Relaxed structures: amorphous SiO2/HfO2 with an oxide layer of 50% Po and 50% Y

Each slab has the added oxide between SiO2 below and HfO2 above. Learned potentials melted, quenched and relaxed it. DFT then relaxed only its middle, for up to 12 steps.

A slab (Hf24O110Po4Si24Y4), relaxed in r2SCAN:
166
Lattice="10.5 0 0 0 10.5 0 0 0 30" pbc="T T F"
O 0.84 8.941 5.488
O 9.098 7.178 5.731
O 5.346 7.885 5.807
O 3.725 9.862 5.752
O 6.382 10.398 5.942
O 8.989 4.465 5.993
O 1.665 0.791 6.055
O 8.192 1.866 6.148
O 2.261 3.598 6.22
O 4.191 5.452 6.184
O 6.791 5.821 6.208
Si 2.143 9.735 6.193
Si 9.937 8.491 6.267
Si 5.168 9.394 6.375
O 8.937 9.77 6.357
Si 8.383 5.905 6.477
Si 5.375 6.476 6.606
Si 7.77 0.373 6.656
Si 1.586 2.216 6.817
Si 9.028 3.075 6.845
O 0.037 2.566 7.023
Si 2.922 4.879 7.011
O 1.899 6.135 7.25
O 2.336 8.826 7.554
O 10.449 7.977 7.722
Si 1.474 7.513 8.03
O 5.347 9.317 8.004
O 8.534 5.994 8.103
O 2.355 1.893 8.204
O 5.153 6.781 8.203
O 7.542 0.557 8.252
O 8.458 3.424 8.343
O 3.437 4.273 8.442
Si 5.214 8.133 9.118
Si 8.52 4.809 9.213
Si 2.932 2.97 9.257
O 1.574 7.087 9.552
Si 7.422 0.549 9.855
O 9.953 4.85 9.939
O 6.505 7.988 10.029
O 3.968 8.383 10.138
O 5.824 0.26 10.159
O 4.098 2.311 10.185
O 7.276 5.104 10.24
O 1.796 3.49 10.263
O 7.619 2.025 10.579
O 8.382 10.11 10.692
Si 0.597 4.321 10.93
Si 4.786 1.109 11.015
Si 0.963 7.188 11.043
O 9.94 7.535 11.182
Y 7.996 8.156 11.441
Si 3.369 8.974 11.5
O 3.603 0.112 11.556
O 1.847 8.453 11.632
O 10.299 3.059 11.652
O 1.194 5.651 11.662
Si 6.841 5.11 11.814
Si 7.322 2.275 12.148
O 5.721 1.712 12.297
O 7.642 3.825 12.4
O 5.268 4.792 12.353
O 7.195 6.42 12.665
O 4.029 8.459 12.915
O 8.395 1.538 13.207
Po 10.427 1.861 13.213
O 0.558 3.618 14.022
Si 3.249 7.868 14.204
O 3.462 6.246 14.306
O 1.658 8.154 14.296
Po 5.419 5.248 14.38
O 6.339 3.131 14.477
Po 4.507 2.112 14.745
O 9.894 6.632 15.024
O 3.727 0.215 15.171
Si 0.312 7.918 15.265
O 9.817 9.223 15.276
O 3.972 4.095 15.409
O 6.291 9.843 15.436
Si 0.162 3.522 15.623
O 4.081 8.242 15.589
O 9.058 3.83 15.672
O 0.467 1.932 15.816
Si 4.758 9.724 15.951
Hf 7.424 2.741 16.292
O 5.588 1.697 16.415
Hf 8.122 9.53 16.399
O 8.521 1.048 16.638
O 0.971 4.493 16.621
O 6.611 4.576 16.631
Y 2.695 5.899 16.558
Y 8.479 5.936 16.556
O 7.327 7.715 16.61
O 1.112 7.624 16.681
O 4.652 9.835 17.58
Po 0.077 1.087 17.887
O 4.405 5.978 18.037
O 9.482 9.253 18.055
O 9.592 2.962 18.231
O 7.013 2.649 18.37
O 9.758 6.106 18.363
Y 5.855 7.851 18.416
O 7.052 9.855 18.355
O 1.606 2.608 18.54
O 4.478 2.721 18.534
O 1.613 9.642 18.522
Hf 5.656 0.968 18.604
O 7.096 6.016 18.635
O 1.808 6.091 18.594
Hf 5.703 4.414 18.735
Hf 0.524 7.933 18.686
Hf 0.502 4.4 18.863
O 9.475 0.891 19.773
O 4.18 8.014 19.855
Hf 8.354 9.622 19.931
O 4.261 0.692 19.964
Hf 3.038 2.574 20.002
Hf 8.341 2.671 19.993
Hf 3.227 6.227 20.03
Hf 2.899 9.679 20.03
Hf 8.446 6.204 20.066
O 4.295 4.539 20.225
O 9.569 7.935 20.2
O 9.533 4.404 20.29
O 6.966 0.966 20.394
O 6.96 4.267 20.437
O 7.036 7.958 20.392
O 1.767 4.341 20.467
O 1.712 7.874 20.466
O 1.836 0.924 20.556
O 2.9 2.646 22.122
O 8.149 2.658 22.114
O 8.152 6.144 22.114
O 2.902 6.152 22.121
O 2.898 9.649 22.122
O 8.146 9.645 22.113
O 0.374 2.651 22.308
O 5.622 2.651 22.309
O 5.625 6.149 22.307
O 0.377 6.152 22.313
O 0.372 9.651 22.308
O 5.621 9.651 22.309
Hf 1.492 0.9 22.604
Hf 6.738 0.9 22.597
Hf 1.494 4.4 22.605
Hf 6.745 4.4 22.599
Hf 1.494 7.901 22.606
Hf 6.741 7.9 22.596
Hf 4.16 2.648 23.704
Hf 9.407 2.65 23.698
Hf 4.162 6.148 23.702
Hf 9.406 6.147 23.7
Hf 4.157 9.648 23.705
Hf 9.405 9.648 23.697
O 0.055 0.899 24.126
O 2.865 0.899 24.076
O 5.308 0.9 24.129
O 8.115 0.901 24.062
O 0.059 4.398 24.128
O 2.871 4.401 24.074
O 5.312 4.399 24.127
O 8.118 4.402 24.075
O 0.057 7.901 24.13
O 2.868 7.901 24.078
O 5.311 7.898 24.126
O 8.116 7.897 24.066

A slab (Hf24O110Po4Si24Y4), relaxed in r2SCAN:
166
Lattice="10.5 0 0 0 10.5 0 0 0 30" pbc="T T F"
O 9.739 0.756 5.425
O 1.187 9.284 5.554
O 8.251 6.157 5.836
O 9.006 8.667 5.752
O 8.738 3.546 5.851
Si 10.173 9.781 6.011
O 2.245 6.961 6.211
O 3.973 8.956 6.154
O 6.047 0.08 6.269
Si 9.345 2.083 6.335
O 5.645 2.652 6.361
O 3.972 4.904 6.36
O 6.487 8.022 6.423
Si 2.411 8.58 6.426
Si 8.047 7.609 6.549
Si 8.325 4.835 6.773
Si 5.438 9.182 6.829
O 3.032 2.526 6.879
O 0.265 2.458 7.001
Si 4.377 3.445 6.992
Si 6.451 1.424 7.073
Si 2.793 5.747 7.139
O 8.058 1.578 7.195
Si 1.647 2.975 7.634
O 1.712 4.614 7.611
O 6.914 4.845 7.62
O 10.213 9.863 7.632
O 9.506 5.06 7.886
O 2.159 9.079 7.962
O 8.411 7.379 8.158
O 3.34 6.514 8.452
O 5.422 9.258 8.472
O 5.941 1.275 8.606
O 4.755 3.789 8.553
O 0.404 7.352 8.555
Si 0.667 8.96 8.575
Si 9.608 6.411 8.784
Si 6.05 4.673 9.001
O 1.731 2.239 9.063
Si 5.881 10.411 9.461
O 5.36 5.87 9.815
Si 3.734 5.965 9.946
O 7.403 10.165 9.93
O 7.038 3.979 10.056
O 0.791 9.472 10.102
O 2.892 4.564 10.242
Si 1.838 3.311 10.318
O 9.464 6.015 10.35
O 0.288 3.771 10.501
O 4.93 0.005 10.775
Si 7.827 0.456 11.27
O 9.332 0.86 11.274
O 3.56 6.815 11.286
Si 9.987 4.908 11.416
O 7.019 1.874 11.505
O 2.192 2.481 11.648
Si 7.245 3.484 11.575
Si 0.652 9.307 11.729
O 8.765 3.911 12.007
O 9.69 8.776 12.053
O 1.812 8.29 12.333
Si 5.244 10.152 12.347
O 6.932 10.041 12.42
Y 0.101 2.001 12.494
Po 4.255 2.842 12.49
O 1.109 0.101 12.639
O 0.442 5.224 12.622
Si 3.259 7.653 12.648
O 6.17 3.937 12.697
O 4.447 8.817 12.769
O 4.766 0.931 13.264
O 8.105 6.683 13.364
Y 8.567 8.853 13.811
O 3.388 3.586 14.02
O 9.369 0.834 14.104
O 3.139 6.878 14.067
O 0.294 2.898 14.602
Y 1.469 4.884 14.582
O 0.025 8.646 14.809
Po 1.703 9.67 14.888
Po 7.163 1.611 14.97
Po 8.253 5.67 15.02
O 6.972 10.155 15.137
Si 10.098 1.627 15.364
O 10.18 5.918 15.485
O 8.188 7.479 15.906
O 0.823 0.704 15.987
O 5.125 8.319 16.101
O 8.766 2.049 16.246
O 5.702 2.247 16.16
O 5.365 5.439 16.186
Hf 3.895 6.799 16.285
O 2.345 5.409 16.439
O 1.837 8.572 16.597
Hf 6.853 8.885 16.847
Hf 10.237 7.927 16.917
O 8.924 9.615 16.935
Hf 5.357 3.847 17.328
O 6.416 10.323 18.127
O 0.338 6.535 18.216
O 3.613 6.812 18.226
O 6.953 3.874 18.337
O 0.71 3.736 18.401
O 3.712 3.87 18.439
Hf 1.957 5.261 18.541
O 7.601 8.04 18.498
O 0.075 8.931 18.679
O 3.953 9.528 18.844
Y 1.81 10.329 18.887
Hf 8.807 10.259 18.966
O 10.354 1.019 19.083
Si 5.301 10.348 19.327
O 4.987 1.402 19.595
O 7.778 1.192 19.825
O 2.195 1.565 20.036
Hf 0.41 2.744 20.047
Hf 3.777 7.744 20.096
Hf 3.745 2.858 20.249
Hf 7.31 3.01 20.152
O 2.039 6.579 20.198
Hf 0.216 7.563 20.235
O 5.483 6.753 20.294
Hf 7.346 7.448 20.356
O 9.063 6.492 20.465
O 9.112 3.682 20.613
O 2.05 4.041 20.622
O 1.978 9.091 20.633
O 8.948 9.135 20.647
O 5.72 9.391 20.591
O 5.516 3.83 20.738
O 0.274 2.78 22.312
O 3.799 2.78 22.315
O 7.287 2.778 22.318
O 0.289 8.03 22.311
O 3.808 8.032 22.308
O 7.298 8.029 22.313
O 0.289 0.058 22.503
O 3.794 0.059 22.502
O 7.292 0.059 22.51
O 0.291 5.306 22.51
O 3.796 5.307 22.511
O 7.292 5.308 22.516
Hf 2.041 4.199 22.795
Hf 5.544 4.194 22.804
Hf 9.038 4.193 22.801
Hf 2.043 9.449 22.788
Hf 5.545 9.445 22.792
Hf 9.04 9.444 22.794
Hf 0.286 1.531 23.895
Hf 3.791 1.53 23.896
Hf 7.288 1.531 23.903
Hf 0.295 6.783 23.896
Hf 3.799 6.785 23.896
Hf 7.297 6.785 23.903
O 2.039 0.39 24.313
O 5.536 0.385 24.319
O 9.041 0.385 24.321
O 2.033 2.83 24.262
O 5.538 2.828 24.281
O 9.032 2.828 24.279
O 2.045 5.643 24.319
O 5.544 5.639 24.327
O 9.047 5.638 24.325
O 2.05 8.083 24.259
O 5.549 8.081 24.271
O 9.045 8.08 24.273

A slab (Hf24O110Po4Si24Y4), relaxed in r2SCAN:
166
Lattice="10.5 0 0 0 10.5 0 0 0 29" pbc="T T F"
O 0.157 7.94 5.128
O 8.508 2.124 5.161
O 2.84 7.321 5.211
O 8 7.351 5.172
O 0.565 1.267 5.315
O 2.162 9.77 5.325
O 5.884 2.443 5.4
O 5.411 6.386 5.376
O 3.276 1.653 5.532
O 7.429 4.682 5.529
O 9.048 9.944 5.527
Si 1.643 8.293 5.708
Si 9.534 1 5.794
Si 7.337 3.072 5.834
Si 6.974 6.236 5.847
Si 9.2 8.319 5.778
Si 1.981 0.748 5.941
Si 3.934 6.487 6.07
O 3.195 5.057 6.295
Si 4.66 1.943 6.35
O 4.979 0.571 7.166
O 1.437 8.235 7.305
O 9.583 1.3 7.397
O 7.467 2.858 7.442
O 4.41 3.12 7.439
O 7.012 6.582 7.449
O 9.196 7.953 7.381
O 4.149 7.168 7.512
O 1.915 0.639 7.586
Si 3.121 4.091 7.583
O 1.792 3.168 7.715
O 7.395 0.229 8.012
Si 8.22 1.629 8.2
Si 5.835 0.018 8.419
Si 8.152 7.243 8.409
Si 1.863 1.843 8.678
O 5.543 8.979 8.729
Si 4.256 8.05 8.844
Si 1.514 8.244 8.9
O 3.342 4.841 8.975
O 2.955 8.995 9.188
O 8.824 6.039 9.262
O 7.952 8.424 9.497
O 1.763 6.801 9.615
O 0.202 8.907 9.566
O 5.573 0.895 9.749
O 3.165 1.722 9.665
O 0.654 1.963 9.744
O 8.307 1.884 9.776
Si 3.079 5.94 10.104
O 4.361 7.003 10.073
Si 9.302 8.747 10.381
Si 4.417 1.606 10.693
Si 9.21 5.902 10.852
O 8.909 10.087 11.142
Si 8.464 1.169 11.225
O 0.005 5.083 11.154
Si 0.721 1.869 11.405
O 9.38 7.49 11.392
O 4.82 2.908 11.495
O 1.143 0.286 11.563
O 3.095 5.351 11.572
O 7.894 5.315 11.655
O 4.238 0.295 11.807
O 9.664 1.945 11.947
O 7.073 1.022 12.046
O 1.609 2.899 12.199
Po 6.082 9.694 12.188
Po 2.378 9.461 12.435
Y 4.913 4.637 12.825
Y 1.289 4.924 12.873
O 4.368 8.462 13.235
Si 7.996 5.154 13.293
O 1.055 7.796 13.293
O 7.717 3.537 13.606
O 9.413 5.796 13.792
O 6.647 5.854 13.903
O 6.881 9.358 13.949
O 2.334 0.121 14.009
O 3.668 5.965 14.019
O 6.015 1.376 14.486
Si 4.013 7.455 14.513
Po 9.97 7.864 14.523
Si 6.843 2.759 14.769
O 1.367 4.484 14.968
O 5.603 3.812 15.061
O 2.901 8.186 15.434
O 5.194 7.297 15.656
O 0.523 9.281 15.891
Hf 2.362 10.152 15.933
Po 6.389 10.373 15.863
O 7.846 2.372 15.964
Hf 6.139 5.581 16.139
O 10.494 6.795 16.097
O 4.439 10.172 16.118
O 7.745 6.484 16.629
Hf 1.069 5.07 16.71
O 2.258 1.141 17.447
O 6.091 1.151 17.641
O 2.239 3.685 17.61
O 6.308 3.858 17.621
O 9.955 4.02 17.642
O 2.106 6.59 17.627
Y 4.078 7.823 17.618
Hf 0.66 8.042 17.768
O 2.372 9.183 17.823
O 9.569 1.371 17.945
Y 4.153 2.547 17.932
O 6.244 8.877 17.86
O 9.277 9.082 17.856
Hf 7.765 2.329 18.004
O 5.255 6.063 18.003
Hf 0.77 2.433 18.333
Hf 7.92 7.635 18.31
O 9.938 6.661 18.663
O 4.21 0.906 19.4
Hf 6.024 4.84 19.412
Hf 5.947 10.232 19.409
Hf 9.478 10.364 19.45
O 7.672 0.908 19.538
Hf 9.455 4.937 19.472
Hf 2.516 10.32 19.487
O 7.644 6.117 19.585
O 0.832 0.957 19.733
O 7.819 3.594 19.719
O 4.494 3.619 19.778
O 0.704 8.916 19.754
O 4.238 8.88 19.789
O 0.513 3.65 19.917
O 7.758 8.922 19.946
O 2.497 4.815 21.538
O 5.994 4.821 21.535
O 9.496 4.815 21.533
O 2.498 10.063 21.537
O 5.995 10.07 21.533
O 9.492 10.066 21.534
O 2.495 2.286 21.729
O 5.995 2.293 21.727
O 9.496 2.289 21.729
O 2.495 7.536 21.731
O 5.995 7.543 21.734
O 9.495 7.538 21.724
Hf 0.746 3.403 22.019
Hf 4.244 3.406 22.019
Hf 7.746 3.407 22.016
Hf 0.746 8.652 22.016
Hf 4.244 8.655 22.021
Hf 7.746 8.657 22.017
Hf 2.495 0.816 23.121
Hf 5.995 0.82 23.117
Hf 9.494 0.817 23.119
Hf 2.494 6.066 23.122
Hf 5.995 6.07 23.122
Hf 9.495 6.069 23.116
O 0.745 1.964 23.548
O 4.244 1.966 23.545
O 7.744 1.967 23.542
O 0.745 4.773 23.49
O 4.246 4.774 23.494
O 7.745 4.775 23.49
O 0.742 7.215 23.545
O 4.243 7.215 23.549
O 7.748 7.217 23.544
O 0.743 10.022 23.488
O 4.246 10.024 23.494
O 7.745 10.025 23.492

A slab (Hf24O110Po4Si24Y4), relaxed in r2SCAN:
166
Lattice="10.5 0 0 0 10.5 0 0 0 30" pbc="T T F"
O 2.934 7.616 5.372
O 2.021 5.082 5.526
O 2.283 10.496 5.74
O 10.009 3.853 5.891
O 4.697 5.555 5.931
O 1.854 2.555 6.146
O 7.084 4.106 6.147
Si 3.159 6.142 6.056
Si 1.091 3.98 6.324
Si 2.674 8.983 6.254
O 6.705 0.15 6.505
Si 2.622 1.268 6.724
O 4.266 1.364 6.712
Si 8.585 3.684 6.738
O 9.384 10.019 6.701
Si 6.032 5.204 6.821
O 4.204 9.258 6.832
Si 5.177 0.056 7.111
O 8.49 2.088 7.081
O 6.965 6.523 7.074
O 1.292 8.655 7.086
Si 8.154 0.487 7.232
O 9.471 7.399 7.304
Si 10.236 8.835 7.497
O 2.877 6.383 7.643
O 1.141 4.42 7.891
O 8.774 4.814 7.918
Si 8.352 6.4 7.936
O 2.164 1.002 8.284
O 5.543 4.683 8.294
Si 2.068 5.465 8.707
O 5.476 10.496 8.674
O 8.065 0.122 8.81
O 10.206 9.215 9.078
O 3.203 4.455 9.392
O 5.368 2.564 9.609
Si 4.778 4.09 9.585
O 8.189 6.441 9.56
O 1.301 6.324 9.801
Si 5.148 0.981 9.947
Si 2.095 1.155 9.876
Si 9.137 10.171 9.959
O 1.172 2.472 10.147
O 3.599 1.053 10.423
O 9.259 3.9 10.43
O 9.508 1.186 10.64
O 1.425 10.358 10.587
Si 8.688 5.418 10.739
Si 10.212 2.624 10.868
O 5.147 4.742 11.032
O 8.628 9.257 11.131
O 6.034 0.36 11.158
O 3.556 8.814 11.291
Si 0.922 6.423 11.377
O 9.837 6.23 11.521
Si 2.067 9.358 11.664
O 7.496 5.423 11.836
O 1.18 7.967 11.818
O 5.455 7.195 11.98
Si 5.917 5.641 12.112
O 1.681 5.216 12.166
O 0.132 3.003 12.431
Si 4.307 8.178 12.595
O 2.784 2.714 12.664
Si 5.98 0.233 12.777
Si 1.554 3.735 12.926
Y 8.509 8.429 13.072
O 2.063 9.985 13.143
O 5.178 1.568 13.226
O 5.116 9.411 13.337
O 7.383 0.001 13.525
O 3.231 7.535 13.623
O 5.668 5.312 13.691
O 10.154 7.367 13.95
O 9.917 9.811 14.15
Po 9.436 1.211 14.391
Po 3.518 1.723 14.434
Hf 1.265 8.464 14.37
O 1.666 4.031 14.494
O 7.251 7.337 14.525
Si 6.275 6.17 15.046
O 4.409 3.422 15.063
Y 3.237 5.609 15.062
O 0.658 1.541 15.387
Po 6.42 2.787 15.522
O 1.431 6.739 15.611
O 4.992 6.938 15.669
O 5.303 1.001 15.835
Y 5.793 9.091 15.943
O 9.803 4.641 16.02
O 8.29 1.316 16.094
O 6.808 5.024 16.054
O 1.305 9.329 16.096
Po 9.864 6.587 16.153
Y 1.015 3.487 16.68
O 2.921 4.633 16.895
O 7.405 8.672 17.148
Hf 1.226 0.453 17.233
O 2.841 1.575 17.208
O 4.05 9.532 17.238
O 6.465 2.859 17.476
O 10.439 1.779 18.013
O 9.6 6.76 18.245
Hf 8.264 1.477 18.284
Hf 4.508 0.715 18.42
O 1.742 6.772 18.387
Hf 2.91 8.389 18.632
O 9.167 10.157 18.607
O 8.623 3.453 18.722
O 1.1 4.066 18.718
Hf 6.928 4.567 18.721
O 4.28 6.823 18.72
O 6.434 0.722 18.797
Hf 3.111 5.134 18.778
Hf 8.286 8.298 18.876
O 1.557 9.954 18.899
O 6.971 6.557 19.013
O 4.913 4.076 19.289
O 4.557 9.399 19.657
Hf 10.42 3.252 20.077
Hf 0.489 6.6 20.065
O 10.033 8.375 20.186
O 4.071 1.342 20.323
Hf 5.512 7.395 20.256
Hf 10.467 10.412 20.302
O 9.004 1.524 20.432
O 7.029 8.893 20.442
O 2.106 5.244 20.488
O 2.415 8.06 20.535
O 1.178 1.615 20.573
O 7.092 4.321 20.67
O 9.738 5.088 20.683
Hf 5.275 3.691 21.354
O 4.544 5.706 21.361
Hf 5.303 10.432 21.355
O 6.209 1.901 21.738
O 6.833 6.797 21.787
O 4.789 8.315 21.983
O 1.262 10.124 21.981
O 0.898 3.479 22.107
O 1.116 6.739 22.121
O 9.273 10.099 22.105
Hf 2.474 1.487 22.243
Hf 8.079 1.345 22.395
O 3.522 3.306 22.396
Hf 2.416 5.1 22.421
Hf 8.113 5.167 22.361
O 9.159 6.957 22.359
Hf 2.705 8.524 22.43
O 8.768 3.263 22.6
O 3.701 10.448 22.668
Hf 7.775 8.467 22.766
O 6.772 10.261 22.764
O 6.204 4.68 23.14
Hf 5.33 6.544 23.22
O 3.335 6.691 23.481
Hf 0.081 10.197 23.694
Hf 10.405 3.312 23.8
Hf 0.019 6.85 23.82
O 1.293 1.529 23.906
O 9.289 1.347 24.088
O 1.285 4.955 24.129
O 9.309 5.138 24.141
O 1.374 8.575 24.06
O 6.605 7.67 24.171
O 9.347 8.607 24.245

A slab (Hf24O110Po4Si24Y4), relaxed in r2SCAN:
166
Lattice="10.5 0 0 0 10.5 0 0 0 30" pbc="T T F"
O 0.076 7.246 5.397
O 2.615 6.814 5.573
O 7.717 6.801 5.927
O 3.907 4.44 5.978
O 1.752 9.341 6.039
O 5.443 2.107 6.064
O 6.523 4.466 6.115
Si 1.427 7.761 6.149
O 3.986 0.092 6.224
O 5.176 6.732 6.216
Si 9.23 7.217 6.327
Si 3.738 6.014 6.406
O 6.92 10.473 6.41
Si 5.208 3.607 6.541
O 9.103 8.836 6.512
Si 5.449 0.635 6.743
Si 6.545 5.991 6.683
Si 2.524 10.424 6.971
O 1.488 1.186 7.197
Si 8.323 10.082 7.18
O 9.348 0.839 7.382
O 10.342 3.313 7.411
O 9.539 5.99 7.371
O 1.266 7.563 7.766
Si 0.108 1.765 7.891
O 3.376 6.123 7.991
O 5.057 3.62 8.157
Si 10.142 4.735 8.191
O 6.45 5.825 8.333
O 5.37 0.556 8.363
O 2.964 9.984 8.49
O 7.96 9.428 8.607
O 1.083 5.178 8.802
Si 2.001 6.512 8.762
Si 5.653 4.68 9.221
O 9.109 4.378 9.309
Si 4.172 0.146 9.368
O 0.266 1.648 9.529
O 3.745 1.526 10.117
Si 7.908 9.002 10.102
O 4.501 5.413 10.178
O 6.602 4.034 10.343
O 1.897 7.075 10.274
O 6.717 7.973 10.495
O 4.607 9.554 10.481
O 9.336 8.399 10.623
O 7.641 10.393 10.948
Si 0.344 1.531 11.143
Y 8.508 4.427 11.198
Si 5.382 8.424 11.352
Si 3.376 2.252 11.504
Si 1.186 6.509 11.635
O 0.178 10.473 11.613
O 10.417 5.579 11.721
O 1.796 1.934 11.779
O 3.553 3.804 11.786
Si 4.11 5.505 11.773
O 9.712 2.457 11.889
O 4.479 7.239 11.868
Si 10.026 9.049 11.949
O 2.51 5.931 12.467
O 0.686 7.972 12.456
Si 7.398 10.112 12.516
O 4.308 1.483 12.668
O 6.054 9.214 12.677
O 5.199 5.185 13.003
O 8.749 9.306 12.995
O 7.083 1.079 13.249
O 7.701 4.193 13.472
Si 5.522 1.498 13.725
Y 9.258 2.716 14.009
Si 6.209 4.509 14.052
O 5.58 2.98 14.406
O 2.352 9.626 14.49
Po 2.097 7.655 14.578
O 9.528 0.635 14.768
Po 2.765 3.303 14.81
O 5.282 0.43 14.893
O 0.801 2.829 14.867
O 6.183 5.352 15.42
O 3.848 7.855 15.689
O 2.984 1.54 15.806
O 0.469 7.753 15.831
Hf 3.905 9.923 15.894
Po 8.059 0.472 16.159
O 8.571 2.443 16.293
O 8.277 8.034 16.314
Po 0.873 0.93 16.356
O 2.571 4.357 16.466
O 9.373 5.629 16.541
Y 6.355 7.087 16.594
Si 9.654 7.206 16.68
O 5.529 9.282 17.025
O 2.252 9.917 17.191
O 9.597 10.328 17.282
O 0.8 2.338 17.924
Y 9.238 3.947 17.897
O 9.97 7.609 18.282
Hf 2.362 4.159 18.494
O 6.958 5.932 18.456
O 7.492 0.5 18.631
O 4.186 3.109 18.606
O 4.054 0.505 18.718
O 7.254 3.241 18.656
O 0.599 5.087 18.702
O 3.907 5.617 18.662
Hf 5.756 9.849 18.938
Hf 5.689 4.367 19.109
Hf 9.133 9.475 19.19
Hf 2.488 9.65 19.177
O 7.223 8.501 19.28
O 0.555 10.326 19.255
O 4.341 8.551 19.625
O 1.94 7.843 19.81
O 9.398 2.748 19.946
O 2.154 2.836 20.124
Hf 0.327 6.588 20.067
Hf 0.499 1.627 20.197
Hf 7.53 1.891 20.206
Hf 7.616 6.788 20.249
Hf 4.027 1.852 20.256
Hf 3.707 6.771 20.27
O 9.107 5.49 20.622
O 9.34 8.024 20.595
O 9.076 0.364 20.733
O 5.765 0.467 20.698
O 5.732 3.037 20.657
O 2.158 5.534 20.741
O 5.684 5.826 20.695
O 2.423 0.391 20.768
O 0.458 1.548 22.377
O 3.948 1.548 22.376
O 7.455 1.543 22.374
O 0.461 6.795 22.357
O 3.944 6.796 22.359
O 7.454 6.789 22.355
O 0.456 4.266 22.569
O 3.956 4.266 22.569
O 7.456 4.261 22.56
O 0.459 9.52 22.559
O 3.954 9.52 22.559
O 7.456 9.516 22.553
Hf 2.206 5.383 22.848
Hf 5.707 5.377 22.843
Hf 9.206 5.377 22.843
Hf 2.206 0.139 22.857
Hf 5.707 0.133 22.852
Hf 9.208 0.133 22.852
Hf 0.458 8.043 23.944
Hf 3.954 8.045 23.945
Hf 7.456 8.042 23.939
Hf 0.456 2.796 23.964
Hf 3.956 2.797 23.963
Hf 7.456 2.794 23.96
O 2.205 1.501 24.339
O 5.706 1.498 24.329
O 9.206 1.496 24.332
O 5.704 6.749 24.31
O 9.207 6.746 24.311
O 2.205 6.75 24.323
O 2.206 3.945 24.382
O 5.709 3.943 24.382
O 9.203 3.941 24.381
O 2.206 9.193 24.376
O 5.708 9.189 24.371
O 9.205 9.186 24.369
